Relaxed point defects in Bi2Ge2O7 (Fd-3m)

Each is one defect in a periodic cell, named by the atoms that it adds and removes. Nearby atoms may have rearranged, and its site needn't be the most stable one. Unless it was free, the lattice is the bulk crystal's, which may come from another functional.

One interstitial Ge atom (Bi16Ge17O56, charge +4), loosely relaxed in r2SCAN:
89
Lattice="0 10.1595 0 -10.1595 0 0 0 0 10.1595" pbc="T T T"
Bi -7.509 7.666 0.125
Bi -2.399 2.561 0.258
O -6.268 3.794 0.716
O -1.304 8.933 0.677
O -8.728 3.285 1.14
O -1.803 6.459 1.068
O -0.646 1.225 1.2
O -5.831 6.347 1.239
O -6.907 1.265 1.277
O -3.837 1.261 1.312
O -3.748 4.422 1.259
O -3.825 8.275 1.259
O -8.903 9.39 1.251
O -8.883 6.397 1.353
O -6.418 8.853 1.794
O -1.211 3.54 1.928
Ge -9.842 2.408 2.217
Ge -2.775 5.57 2.242
Bi -2.751 9.866 2.449
Bi -5.274 2.373 2.534
Bi -7.672 4.97 2.481
Ge -5.204 7.64 2.525
Ge -7.634 10.108 2.532
Bi -10.075 7.751 2.577
O -8.931 1.159 3.189
O -3.985 6.405 3.232
O -1.464 5.649 3.48
O -9.549 3.679 3.599
O -6.424 0.672 3.799
Ge -1.276 3.84 3.801
O -6.415 6.866 3.807
O -8.367 8.819 3.77
O -4.454 8.86 3.764
O -6.382 3.794 3.859
O -1.319 8.924 3.875
O -1.372 1.937 4.049
O -3.141 3.669 4.02
O -3.981 1.117 4.315
O -8.927 6.323 4.393
Bi -0.109 0.271 4.973
Bi -5.118 5.216 4.977
Ge -7.624 7.619 5.07
Ge -5.166 10.063 5.071
Ge -2.897 2.218 5.185
Bi -7.445 2.527 5.307
Bi -2.489 7.778 5.338
O -1.024 4.121 5.613
Ge -9.867 5.335 5.563
O -6.389 8.863 5.789
O -5.799 1.259 6.328
O -6.847 6.335 6.337
O -3.815 9.414 6.319
O -8.947 1.3 6.404
O -1.898 1.259 6.398
O -8.693 4.355 6.433
O -3.78 6.287 6.384
O -0.687 6.548 6.402
O -8.84 8.344 6.37
O -3.796 3.187 6.456
O -6.287 3.777 6.917
O -1.296 8.938 6.918
Bi -7.699 9.988 7.521
Ge -10.134 7.736 7.641
Ge -2.549 0.02 7.653
Ge -5.074 2.514 7.657
Bi -2.708 4.906 7.705
Ge -7.496 5.081 7.67
Bi -5.096 7.537 7.661
Bi -10.089 2.439 7.881
O -3.853 1.217 8.342
O -8.87 6.35 8.281
O -1.237 0.73 8.87
O -6.289 1.806 8.905
O -8.256 3.817 8.872
O -4.347 3.828 8.89
O -6.292 5.812 8.887
O -1.207 6.978 8.862
O -9.403 8.938 8.863
O -6.351 8.888 8.88
O -3.283 8.91 8.856
O -1.251 3.847 9.038
O -8.877 1.294 9.433
O -3.792 6.345 9.377
Bi -10.083 5.35 9.926
Bi -5.051 0.123 9.97
Ge -2.527 7.689 10.038
Ge -7.526 2.547 10.085
Ge -5.073 5.075 10.149
Ge -0.001 10.119 10.128

One interstitial Ge atom (Bi16Ge17O56, charge +2), loosely relaxed in r2SCAN:
89
Lattice="0 10.1595 0 -10.1595 0 0 0 0 10.1595" pbc="T T T"
Bi -0.075 5.012 0.039
Ge -10.148 0.053 0.055
Ge -5.026 5.092 0.052
O -6.303 3.781 0.726
O -1.304 8.941 0.721
O -4.096 0.984 0.978
O -6.955 1.237 1.239
O -3.842 8.283 1.24
O -0.605 1.34 1.342
O -8.803 3.321 1.265
O -3.737 4.475 1.336
O -8.99 6.249 1.276
O -5.798 6.341 1.298
O -1.76 6.436 1.264
O -8.897 9.441 1.296
O -6.349 8.891 1.807
O -1.201 3.878 1.981
Bi -2.731 9.927 2.333
Bi -5.311 2.333 2.352
Ge -9.893 2.542 2.54
Ge -2.538 5.346 2.54
Ge -2.472 2.608 2.607
Bi -7.558 5.145 2.555
Ge -5.128 7.634 2.553
Bi -10.089 7.654 2.591
Ge -7.608 10.111 2.554
O -8.806 1.264 3.318
O -3.816 6.434 3.317
O -6.336 3.701 3.7
O -1.378 8.904 3.7
O -6.3 0.72 3.776
O -9.341 3.837 3.839
O -1.241 5.9 3.836
O -6.337 6.907 3.834
O -8.333 8.901 3.834
O -4.356 8.936 3.78
O -1.203 1.976 3.879
O -3.105 3.88 3.876
O -8.866 6.378 4.386
O -3.744 1.342 4.476
Bi -0.073 0.05 5
Bi -5.034 5.01 5.001
Ge -5.028 0.054 5.091
Ge -10.134 5.107 5.106
Ge -7.599 7.637 5.095
Bi -2.516 7.681 5.147
Bi -7.587 2.598 5.152
Ge -2.541 2.541 5.347
O -6.331 8.915 5.787
O -1.245 3.84 5.901
O -8.992 1.283 6.242
O -3.797 6.248 6.241
O -5.8 1.297 6.343
O -3.783 9.441 6.341
O -1.762 1.263 6.436
O -3.817 3.321 6.436
O -8.862 4.389 6.374
O -6.861 6.361 6.363
O -0.693 6.375 6.377
O -8.878 8.378 6.362
O -6.341 3.833 6.91
O -1.248 8.901 6.909
Bi -5.138 7.499 7.536
Bi -7.704 10.095 7.493
Ge -5.13 2.553 7.631
Ge -7.601 5.095 7.641
Ge -10.146 7.642 7.638
Ge -2.529 10.111 7.633
Bi -10.095 2.554 7.684
Bi -2.491 5.145 7.652
O -3.842 1.24 8.279
O -8.881 6.361 8.377
O -6.642 8.595 8.59
O -1.299 0.726 8.935
O -6.347 1.807 8.893
O -1.378 3.701 8.906
O -8.334 3.834 8.901
O -4.36 3.778 8.938
O -6.327 5.788 8.91
O -1.246 6.906 8.9
O -9.452 8.91 8.914
O -3.275 8.893 8.892
O -8.9 1.299 9.442
O -3.784 6.342 9.439
Bi -2.749 2.35 9.925
Bi -5.283 9.967 9.968
Ge -7.606 2.554 10.111
Bi -7.741 7.535 10.093
Ge -2.527 7.632 10.11

One interstitial Ge atom (Bi16Ge17O56, charge +3, atomic moments summing to 0.8 μB), loosely relaxed in r2SCAN:
89
Lattice="0 10.1595 0 -10.1595 0 0 0 0 10.1595" pbc="T T T"
Bi -7.528 7.689 0.116
Bi -2.451 2.604 0.25
O -6.323 3.81 0.701
O -1.307 8.924 0.683
O -1.803 6.444 1.112
O -0.676 1.241 1.201
O -8.757 3.273 1.17
O -3.805 4.405 1.208
O -5.837 6.353 1.237
O -3.826 1.243 1.303
O -6.909 1.266 1.277
O -8.881 6.383 1.305
O -3.826 8.289 1.251
O -8.903 9.399 1.254
O -6.407 8.854 1.797
O -1.261 3.638 1.95
Ge -9.883 2.398 2.258
Ge -2.721 5.443 2.275
Bi -7.629 4.958 2.414
Bi -2.706 9.868 2.433
Ge -5.166 7.645 2.513
Ge -7.622 10.111 2.527
Bi -5.261 2.342 2.556
Bi -10.041 7.686 2.636
O -8.91 1.168 3.2
O -3.945 6.39 3.207
O -1.367 5.674 3.634
O -9.568 3.72 3.663
O -6.391 0.671 3.787
O -6.369 3.801 3.831
Ge -1.283 3.83 3.846
O -6.362 6.905 3.816
O -8.344 8.855 3.783
O -4.425 8.869 3.764
O -1.277 8.922 3.861
O -1.349 1.919 3.986
O -3.142 3.682 3.99
O -3.961 1.137 4.33
O -8.867 6.396 4.384
Bi -5.117 5.268 4.924
Bi -0.063 0.258 4.961
Ge -7.605 7.636 5.083
Ge -5.148 10.07 5.077
Ge -2.862 2.236 5.21
Bi -7.458 2.587 5.325
Bi -2.459 7.769 5.328
Ge -9.923 5.306 5.426
O -1.112 3.992 5.701
O -6.381 8.884 5.801
O -5.804 1.267 6.334
O -6.844 6.346 6.344
O -3.777 6.302 6.35
O -3.809 9.415 6.329
O -1.879 1.237 6.4
O -8.923 1.313 6.391
O -8.731 4.384 6.404
O -0.684 6.516 6.393
O -8.841 8.355 6.38
O -3.818 3.179 6.458
O -6.324 3.77 6.938
O -1.291 8.92 6.933
Bi -7.698 9.996 7.525
Bi -2.7 4.878 7.631
Ge -10.129 7.716 7.635
Ge -2.549 0.005 7.659
Ge -5.092 2.509 7.664
Ge -7.534 5.094 7.659
Bi -5.085 7.522 7.672
Bi -10.107 2.438 7.859
O -3.854 1.217 8.344
O -8.876 6.36 8.299
O -1.249 0.722 8.876
O -6.302 1.802 8.917
O -8.288 3.81 8.866
O -4.368 3.819 8.871
O -6.312 5.813 8.877
O -1.214 6.975 8.871
O -9.413 8.936 8.866
O -6.345 8.887 8.863
O -3.282 8.905 8.87
O -1.279 3.835 9.003
O -8.888 1.29 9.439
O -3.802 6.355 9.379
Bi -10.125 5.35 9.927
Bi -5.047 0.109 9.973
Ge -7.555 2.542 10.087
Ge -5.086 5.079 10.13
Ge -2.536 7.668 10.06
Ge -0.012 10.118 10.134

O in place of one Bi atom (Bi15Ge16O57, charge +1), loosely relaxed in r2SCAN:
88
Lattice="0 10.1595 0 -10.1595 0 0 0 0 10.1595" pbc="T T T"
Ge -7.607 2.543 0.045
Ge -5.072 5.087 0.004
Ge -10.148 10.153 0.01
Bi -2.337 2.489 0.147
Bi -7.448 7.613 0.222
O -6.305 3.821 0.7
O -1.246 8.882 0.747
O -0.691 1.319 1.223
O -5.795 6.381 1.239
O -6.885 1.27 1.276
O -8.823 3.278 1.337
O -3.831 4.346 1.319
O -1.767 6.36 1.274
O -3.794 8.374 1.286
O -8.883 9.417 1.263
O -3.908 1.42 1.408
O -8.783 6.212 1.426
O -1.269 3.79 1.778
O -6.357 8.893 1.777
Ge -7.6 0.043 2.527
Ge -10.132 2.557 2.525
Ge -2.51 5.095 2.547
Ge -5.085 7.609 2.539
Bi -0.106 7.601 2.487
Bi -4.957 2.789 2.631
Bi -2.768 9.999 2.627
Bi -7.717 4.975 2.745
O -3.697 6.461 3.147
O -8.927 1.245 3.227
O -6.526 7.031 3.65
O -3.154 3.713 3.723
O -1.206 1.802 3.833
O -9.482 3.862 3.777
O -1.284 5.814 3.84
O -8.397 8.935 3.823
O -4.391 8.908 3.782
O -6.379 0.689 3.863
O -1.425 8.741 3.973
O -3.82 1.275 4.333
O -8.878 6.31 4.346
O -5.624 4.37 4.471
O -5.09 5.554 4.659
Bi -10.068 0.135 4.877
Ge -7.666 7.637 5.049
Ge -2.518 2.503 5.074
Ge -0.003 5.068 5.093
Ge -5.094 10.146 5.086
Bi -7.281 2.64 5.256
Bi -2.452 7.501 5.317
O -1.274 3.807 5.826
O -4.458 5.677 5.811
O -6.321 8.827 5.821
O -8.722 1.412 6.189
O -5.799 1.312 6.319
O -8.879 4.324 6.341
O -0.673 6.386 6.3
O -3.808 9.457 6.317
O -1.759 1.243 6.356
O -7.025 6.426 6.429
O -8.899 8.384 6.368
O -3.696 3.119 6.47
O -1.344 8.803 6.908
O -6.447 3.693 7.026
Bi -5.281 7.436 7.404
Bi -0.046 2.554 7.528
Bi -2.852 4.89 7.541
Ge -7.651 5.066 7.646
Ge -0.014 7.623 7.623
Ge -2.543 10.125 7.621
Ge -5.074 2.5 7.661
Bi -7.805 10.047 7.681
O -3.842 1.21 8.369
O -8.95 6.312 8.353
O -1.408 3.91 8.738
O -4.353 3.842 8.845
O -6.271 8.752 8.754
O -9.452 8.93 8.844
O -1.266 0.724 8.894
O -6.312 1.781 8.937
O -8.379 3.824 8.933
O -6.33 5.822 8.85
O -1.221 6.913 8.931
O -3.255 8.91 8.922
O -8.867 1.255 9.432
O -3.778 6.303 9.476
Bi -5.046 0.108 10.016
Bi -10.146 5.199 9.985
Ge -2.549 7.627 10.124

O in place of one Bi atom (Bi15Ge16O57, charge -1), loosely relaxed in r2SCAN:
88
Lattice="0 10.1595 0 -10.1595 0 0 0 0 10.1595" pbc="T T T"
Ge -7.638 2.56 0.049
Ge -5.08 5.058 0
Bi -5.274 0.076 0.078
Bi -0.141 5.109 0.096
O -6.36 3.835 0.688
O -1.304 8.904 0.721
O -6.946 1.232 1.233
O -1.812 6.313 1.201
O -3.816 8.388 1.243
O -0.758 1.266 1.259
O -8.907 3.247 1.262
O -3.843 4.34 1.302
O -5.825 6.33 1.296
O -8.93 9.421 1.289
O -3.941 1.377 1.374
O -8.741 6.231 1.393
O -1.227 3.835 1.773
O -6.34 8.951 1.784
Bi -2.537 10.052 2.42
Ge -2.516 5.078 2.492
Ge -5.103 7.657 2.501
Ge -7.637 0.049 2.561
Ge -10.109 2.553 2.554
Bi -9.981 7.708 2.6
Bi -4.867 2.764 2.745
Bi -7.357 5.188 2.705
O -3.713 6.457 3.107
O -8.908 1.26 3.246
O -3.087 3.67 3.669
O -6.493 7.038 3.666
O -6.369 0.689 3.843
O -1.23 1.769 3.832
O -9.484 3.83 3.833
O -1.319 5.812 3.824
O -8.395 8.893 3.802
O -4.354 8.856 3.816
O -1.384 8.771 3.873
O -3.841 1.298 4.334
O -5.614 4.314 4.315
O -8.867 6.344 4.361
Bi -2.727 7.352 4.882
Ge -5.079 0 5.057
Bi -0.138 0.092 5.115
Ge -2.517 2.493 5.077
Ge -0.009 5.072 5.072
Ge -7.639 7.632 5.101
Bi -7.342 2.688 5.179
O -5.525 5.315 5.312
O -4.205 5.693 5.697
O -1.317 3.823 5.815
O -6.359 8.891 5.801
O -8.736 1.397 6.229
O -1.812 1.202 6.314
O -5.824 1.295 6.33
O -0.687 6.337 6.326
O -8.875 4.362 6.351
O -8.922 8.406 6.352
O -3.879 9.465 6.353
O -3.718 3.105 6.453
O -7.054 6.564 6.564
O -1.255 8.917 6.91
O -6.496 3.663 7.035
Bi -2.745 4.875 7.369
Bi -5.054 7.495 7.478
Bi -7.667 10.031 7.513
Ge -7.637 5.099 7.629
Ge -0.079 7.608 7.607
Ge -2.571 10.092 7.609
Ge -5.104 2.501 7.659
Bi -9.975 2.622 7.688
O -3.815 1.243 8.386
O -8.923 6.352 8.401
O -6.242 8.73 8.731
O -4.359 3.822 8.848
O -1.384 3.868 8.777
O -3.281 8.832 8.829
O -1.309 0.713 8.907
O -6.343 1.779 8.946
O -8.393 3.803 8.892
O -6.364 5.799 8.892
O -1.257 6.91 8.913
O -9.429 8.891 8.892
O -8.928 1.286 9.417
O -3.879 6.352 9.464
Bi -7.659 7.496 10.019
Bi -2.51 2.391 10.053
Ge -2.57 7.61 10.09
Ge -0.005 10.157 10.157

O in place of one Bi atom (Bi15Ge16O57, charge -3), loosely relaxed in r2SCAN:
88
Lattice="0 10.1595 0 -10.1595 0 0 0 0 10.1595" pbc="T T T"
Ge -7.606 2.528 0.038
Bi -2.469 2.558 0.045
Bi -7.643 7.694 0.081
O -6.298 3.778 0.647
O -1.263 8.88 0.721
O -8.915 3.222 1.23
O -5.779 6.347 1.246
O -1.794 6.34 1.249
O -3.807 8.359 1.221
O -8.875 9.411 1.237
O -6.904 1.258 1.258
O -0.731 1.252 1.25
O -3.812 4.34 1.262
O -3.844 1.41 1.411
O -8.737 6.261 1.454
O -6.345 8.904 1.734
O -1.254 3.785 1.766
Ge -7.607 0.038 2.528
Ge -10.102 2.545 2.546
Ge -2.54 5.064 2.507
Ge -5.057 7.63 2.487
Bi -2.474 0.036 2.556
Bi -0.06 7.527 2.551
Bi -5.005 2.722 2.728
Bi -7.338 5.203 2.762
O -3.724 6.425 3.146
O -8.916 1.229 3.22
O -6.468 7.068 3.647
O -3.151 3.68 3.68
O -6.299 0.645 3.778
O -1.254 1.764 3.786
O -9.453 3.816 3.818
O -1.279 5.775 3.783
O -8.385 8.93 3.808
O -4.343 8.854 3.791
O -1.275 8.856 3.879
O -3.813 1.262 4.339
O -5.521 4.339 4.319
O -8.911 6.378 4.343
O -6.77 4.868 4.864
Bi -2.782 7.429 4.962
Ge -2.54 2.509 5.064
Ge -10.153 5.07 5.07
Ge -7.648 7.647 5.076
Bi -10.064 10.133 5.059
Ge -5.082 10.129 5.061
Bi -7.333 2.766 5.204
O -1.277 3.785 5.777
O -6.341 8.862 5.781
O -4.101 6.128 6.134
O -5.778 1.246 6.347
O -1.794 1.249 6.34
O -8.734 1.457 6.258
O -0.724 6.317 6.315
O -8.958 8.385 6.311
O -3.812 9.429 6.304
O -3.726 3.149 6.423
O -8.908 4.343 6.377
O -7.087 6.56 6.56
O -1.265 8.893 6.907
O -6.468 3.647 7.068
Bi -2.778 4.964 7.436
Bi -5.25 7.442 7.444
Bi -0.062 2.552 7.529
Ge -5.055 2.488 7.63
Ge -7.649 5.078 7.646
Ge -0.062 7.6 7.6
Ge -2.537 10.1 7.598
Bi -7.64 0.073 7.689
O -3.807 1.219 8.357
O -8.96 6.31 8.382
O -1.263 0.721 8.879
O -6.344 1.734 8.903
O -8.384 3.81 8.928
O -4.342 3.792 8.854
O -1.271 3.872 8.865
O -6.341 5.78 8.86
O -1.268 6.904 8.889
O -9.427 8.878 8.878
O -6.342 8.911 8.915
O -3.25 8.903 8.902
O -8.876 1.238 9.409
O -3.815 6.304 9.429
Bi -10.058 5.06 10.132
Ge -5.083 5.06 10.13
Ge -2.538 7.598 10.101
Ge -0.011 10.135 10.133
Bi -4.996 0 10.153

O in place of one Bi atom (Bi15Ge16O57, charge -5), loosely relaxed in r2SCAN:
88
Lattice="0 10.1595 0 -10.1595 0 0 0 0 10.1595" pbc="T T T"
Ge -10.139 0.02 0.02
Bi -5.138 0.024 0.023
Bi -2.54 2.51 0.022
Bi -10.136 5.018 0.022
Ge -5.035 5.121 0.036
Bi -7.621 7.6 0.034
Ge -7.589 2.567 0.059
O -6.296 3.86 0.679
O -1.241 8.91 0.752
O -6.938 1.138 1.141
O -9.019 3.221 1.139
O -3.928 1.328 1.324
O -0.75 1.281 1.276
O -3.775 4.421 1.318
O -8.837 6.232 1.325
O -5.741 6.388 1.312
O -1.761 6.381 1.291
O -3.779 8.399 1.289
O -8.88 9.409 1.277
O -1.229 3.84 1.82
O -6.319 8.929 1.821
Bi -2.568 0.034 2.548
Bi -10.141 7.614 2.516
Ge -7.589 0.06 2.57
Ge -10.099 2.57 2.569
Ge -2.493 5.101 2.571
Ge -5.056 7.665 2.57
Bi -5.051 2.85 2.83
Bi -7.325 5.108 2.845
O -7.243 2.915 2.921
O -9.024 1.136 3.214
O -3.687 6.472 3.192
O -1.231 1.82 3.84
O -3.063 3.816 3.82
O -1.239 5.856 3.843
O -6.342 7.097 3.818
O -1.329 8.834 3.792
O -8.34 8.931 3.843
O -4.304 8.924 3.842
O -6.3 0.679 3.864
O -9.482 3.862 3.861
O -5.802 4.359 4.347
O -3.77 1.308 4.418
O -8.846 6.384 4.421
Bi -10.127 0.025 5.02
Bi -2.703 7.446 4.985
Ge -5.038 0.033 5.125
Ge -2.495 2.57 5.106
Bi -7.306 2.842 5.116
Ge -10.126 5.124 5.121
Ge -7.59 7.665 5.103
O -1.233 3.84 5.858
O -6.316 8.922 5.858
O -4.037 6.125 6.131
O -8.821 1.333 6.216
O -5.737 1.316 6.385
O -1.758 1.289 6.382
O -8.849 4.421 6.39
O -0.683 6.37 6.368
O -8.871 8.399 6.383
O -3.792 9.476 6.37
O -3.687 3.194 6.473
O -6.966 6.472 6.473
O -1.227 8.932 6.949
O -6.339 3.82 7.1
Bi -2.712 4.988 7.466
Bi -5.173 7.461 7.454
Bi -7.639 0.025 7.612
Bi -10.128 2.544 7.583
Ge -0.023 7.644 7.646
Ge -2.514 10.137 7.643
Ge -5.055 2.569 7.668
Ge -7.588 5.105 7.668
O -3.777 1.287 8.399
O -8.871 6.381 8.399
O -1.321 3.781 8.834
O -6.377 8.836 8.839
O -1.249 0.749 8.916
O -6.318 1.818 8.929
O -8.339 3.841 8.929
O -4.303 3.842 8.922
O -6.318 5.855 8.926
O -1.23 6.946 8.93
O -9.408 8.916 8.91
O -3.212 8.931 8.93
O -8.879 1.277 9.409
O -3.79 6.366 9.478
Ge -2.515 7.645 10.139

O in place of one Bi atom (Bi15Ge16O57, charge -2, atomic moments summing to 0.9 μB), loosely relaxed in r2SCAN:
88
Lattice="0 10.1595 0 -10.1595 0 0 0 0 10.1595" pbc="T T T"
Bi -5.018 0.032 0.02
Ge -7.608 2.532 0.042
Bi -2.49 2.577 0.087
Bi -7.654 7.735 0.08
O -6.317 3.792 0.662
O -1.262 8.868 0.714
O -0.74 1.249 1.246
O -8.916 3.226 1.231
O -1.793 6.343 1.243
O -3.82 8.352 1.209
O -8.878 9.408 1.23
O -6.909 1.257 1.257
O -3.826 4.342 1.285
O -5.796 6.331 1.259
O -8.737 6.251 1.445
O -3.934 1.506 1.509
O -6.346 8.911 1.732
O -1.266 3.781 1.756
Ge -7.607 0.042 2.532
Ge -10.103 2.542 2.542
Ge -2.528 5.075 2.504
Bi -0.114 7.527 2.51
Ge -5.053 7.633 2.479
Bi -2.499 0.067 2.572
Bi -7.376 5.234 2.713
Bi -4.989 2.777 2.789
O -3.715 6.432 3.144
O -8.917 1.228 3.223
O -6.468 7.07 3.631
O -3.131 3.686 3.687
O -6.318 0.661 3.792
O -1.265 1.753 3.781
O -9.451 3.805 3.808
O -1.265 5.777 3.772
O -8.385 8.927 3.809
O -4.344 8.868 3.783
O -1.298 8.874 3.845
O -3.828 1.283 4.341
O -8.871 6.339 4.319
O -5.364 4.487 4.467
O -6.583 4.866 4.862
Bi -2.781 7.443 4.966
Bi -10.052 10.095 5.044
Ge -2.526 2.504 5.074
Ge -10.14 5.061 5.063
Ge -7.646 7.642 5.063
Ge -5.096 10.125 5.06
Bi -7.375 2.718 5.239
O -1.265 3.774 5.779
O -6.342 8.851 5.778
O -8.735 1.446 6.244
O -4.095 6.147 6.153
O -1.793 1.242 6.342
O -5.797 1.258 6.332
O -8.867 4.321 6.338
O -0.711 6.304 6.301
O -8.951 8.36 6.301
O -3.815 9.429 6.292
O -3.717 3.145 6.43
O -7.06 6.502 6.502
O -1.265 8.881 6.895
O -6.468 3.631 7.071
Bi -2.778 4.962 7.446
Bi -0.11 2.498 7.533
Bi -5.257 7.447 7.455
Ge -5.051 2.48 7.634
Ge -7.647 5.065 7.641
Ge -0.063 7.583 7.581
Ge -2.549 10.085 7.596
Bi -7.653 0.073 7.717
O -3.822 1.205 8.348
O -8.953 6.3 8.355
O -6.34 5.777 8.847
O -1.261 0.712 8.865
O -6.345 1.732 8.91
O -8.384 3.812 8.926
O -4.343 3.784 8.866
O -1.292 3.834 8.881
O -1.264 6.894 8.881
O -9.421 8.871 8.872
O -6.33 8.947 8.946
O -3.255 8.889 8.889
O -8.879 1.231 9.405
O -3.817 6.294 9.429
Bi -10.048 5.053 10.086
Ge -5.095 5.059 10.126
Ge -2.548 7.597 10.086
Ge -0.022 10.131 10.129

O in place of one Bi atom (Bi15Ge16O57, charge -4, atomic moments summing to 0.9 μB), loosely relaxed in r2SCAN:
88
Lattice="0 10.1595 0 -10.1595 0 0 0 0 10.1595" pbc="T T T"
Ge -10.127 0.032 0.032
Bi -5.133 0.022 0.02
Bi -2.516 2.499 0.001
Bi -10.136 5.024 0.02
Ge -5.04 5.117 0.032
Bi -7.631 7.616 0.007
Ge -7.581 2.577 0.06
O -6.29 3.862 0.68
O -1.237 8.916 0.758
O -6.918 1.196 1.198
O -8.962 3.241 1.197
O -3.9 1.316 1.313
O -0.732 1.289 1.284
O -3.775 4.412 1.319
O -8.848 6.258 1.315
O -5.752 6.388 1.313
O -1.758 6.386 1.287
O -3.775 8.402 1.287
O -8.873 9.427 1.287
O -1.224 3.841 1.817
O -6.318 8.934 1.818
Bi -2.553 0.005 2.541
Bi -0.007 7.632 2.506
Ge -7.58 0.06 2.579
Ge -10.1 2.58 2.578
Ge -2.487 5.104 2.558
Ge -5.055 7.671 2.558
Bi -4.95 2.802 2.78
Bi -7.379 5.21 2.802
O -7.146 3.015 3.019
O -8.966 1.195 3.235
O -3.697 6.462 3.184
O -1.225 1.816 3.841
O -3.079 3.803 3.804
O -1.252 5.85 3.844
O -6.357 7.081 3.804
O -1.336 8.825 3.816
O -8.343 8.936 3.843
O -4.31 8.912 3.84
O -6.297 0.678 3.869
O -9.482 3.869 3.863
O -5.887 4.273 4.26
O -3.77 1.309 4.406
O -8.845 6.386 4.411
Bi -10.134 0.018 5.021
Bi -2.721 7.426 4.984
Ge -5.043 0.031 5.12
Ge -2.489 2.558 5.106
Ge -10.128 5.12 5.117
Ge -7.601 7.672 5.107
Bi -7.348 2.792 5.218
O -1.244 3.839 5.852
O -6.317 8.91 5.852
O -4.079 6.08 6.086
O -8.835 1.319 6.242
O -5.747 1.318 6.387
O -1.756 1.286 6.386
O -8.847 4.408 6.391
O -0.679 6.365 6.363
O -8.875 8.403 6.386
O -3.796 9.481 6.365
O -3.696 3.186 6.463
O -6.974 6.463 6.464
O -1.221 8.938 6.951
O -6.353 3.805 7.086
Bi -2.73 4.985 7.448
Bi -5.176 7.444 7.432
Bi -7.654 0.001 7.631
Bi -10.155 2.532 7.599
Ge -0.03 7.639 7.641
Ge -2.519 10.129 7.639
Ge -5.05 2.558 7.675
Ge -7.6 5.108 7.674
O -3.772 1.284 8.402
O -8.875 6.385 8.402
O -1.326 3.806 8.826
O -6.352 8.831 8.83
O -1.243 0.755 8.921
O -6.316 1.817 8.935
O -8.341 3.843 8.935
O -4.307 3.844 8.908
O -6.319 5.852 8.913
O -1.223 6.947 8.937
O -9.404 8.92 8.916
O -3.211 8.937 8.937
O -8.871 1.284 9.427
O -3.795 6.363 9.481
Ge -2.52 7.641 10.131

O in place of one Bi atom (Bi15Ge16O57, charge +2, atomic moments summing to 0.9 μB), loosely relaxed in r2SCAN:
88
Lattice="0 10.1595 0 -10.1595 0 0 0 0 10.1595" pbc="T T T"
Ge -5.05 5.14 0.04
Ge -10.12 0.01 0.057
Ge -7.594 2.549 0.055
Bi -2.325 2.457 0.124
Bi -7.529 7.667 0.188
O -6.263 3.842 0.718
O -1.248 8.868 0.769
O -0.689 1.308 1.249
O -6.858 1.342 1.348
O -3.833 1.294 1.278
O -8.836 3.29 1.296
O -3.798 4.384 1.334
O -8.944 6.339 1.282
O -5.818 6.444 1.252
O -8.872 9.441 1.294
O -1.836 6.368 1.37
O -3.802 8.344 1.369
O -1.213 3.771 1.774
O -6.393 8.981 1.802
Ge -7.619 0.094 2.546
Ge -10.094 2.567 2.529
Bi -5.051 2.733 2.498
Ge -2.42 4.96 2.548
Bi -0.224 7.567 2.472
Ge -5.211 7.731 2.537
Bi -2.767 10.031 2.676
Bi -7.725 5.122 2.761
O -8.928 1.263 3.236
O -3.849 6.374 3.266
O -3.137 3.669 3.713
O -6.52 7.044 3.695
O -1.189 1.794 3.847
O -9.424 3.855 3.794
O -1.291 5.776 3.844
O -4.443 8.943 3.796
O -8.37 9.001 3.871
O -6.421 0.82 3.975
O -6.435 3.808 4.064
O -4.702 5.505 4.142
O -1.444 8.755 4.066
O -3.793 1.237 4.379
O -8.888 6.343 4.371
Bi -10.043 0.114 4.842
Ge -5.075 0.001 5.122
Ge -2.525 2.498 5.057
Ge -10.146 5.065 5.081
Ge -7.667 7.667 5.064
Bi -7.207 2.606 5.414
O -4.458 5.699 5.37
Bi -2.418 7.611 5.508
O -1.248 3.799 5.826
O -6.314 8.855 5.843
O -8.704 1.438 6.091
O -8.8 4.285 6.314
O -0.642 6.373 6.342
O -5.752 1.314 6.399
O -1.767 1.268 6.4
O -7.024 6.416 6.419
O -8.889 8.38 6.409
O -3.772 9.477 6.363
O -3.711 3.143 6.458
O -6.369 3.725 7.026
O -1.309 8.82 6.997
Bi -5.297 7.382 7.358
Bi -0.144 2.546 7.467
Bi -2.888 4.919 7.496
Ge -5.018 2.515 7.737
Ge -7.634 5.072 7.657
Ge -10.142 7.596 7.683
Bi -7.807 10.024 7.715
Ge -2.524 10.15 7.674
O -3.799 1.23 8.422
O -8.921 6.299 8.383
O -1.449 3.901 8.623
O -6.282 8.719 8.655
O -6.307 5.824 8.842
O -1.235 0.734 8.92
O -8.329 3.831 8.935
O -4.325 3.873 8.864
O -9.419 8.906 8.901
O -6.283 1.804 8.966
O -1.213 6.899 8.97
O -3.239 8.938 8.979
O -8.824 1.232 9.467
O -3.775 6.334 9.486
Bi -5.005 0.036 9.999
Bi -10.083 5.111 9.975
Ge -2.548 7.612 10.154
